Relaxed crystal structures

Mg2Si2Sb3P (C2), relaxed in HSE06:
{"group": "C2", "cell": {"a": 12.757, "b": 6.274, "c": 6.158, "beta": 117.29}, "sites": [["Mg", "4c", 0.1132, 0, 0.8443], ["Si", "4c", 0.1187, 0.4585, 0.3874], ["Sb", "2a", 0, 0.6841, 0], ["Sb", "4c", 0.2488, 0.7223, 0.7231], ["P", "2b", 0, 0.2671, 0.5]]}

Ca2Si2As3P (C2), relaxed in HSE06:
{"group": "C2", "cell": {"a": 10.517, "b": 6.762, "c": 6.75, "beta": 128.32}, "sites": [["Ca", "4c", 0.1168, 0, 0.8614], ["Si", "4c", 0.1214, 0.4871, 0.3761], ["As", "2a", 0, 0.6648, 0], ["As", "4c", 0.2513, 0.7367, 0.6794], ["P", "2b", 0, 0.3177, 0.5]]}

Ca2Ge2As3P (C2), relaxed in HSE06:
{"group": "C2", "cell": {"a": 10.824, "b": 6.834, "c": 6.833, "beta": 127.45}, "sites": [["Ca", "4c", 0.1158, 0, 0.8602], ["Ge", "4c", 0.1219, 0.4872, 0.3765], ["As", "2a", 0, 0.6735, 0], ["As", "4c", 0.2515, 0.7363, 0.6892], ["P", "2b", 0, 0.3075, 0.5]]}
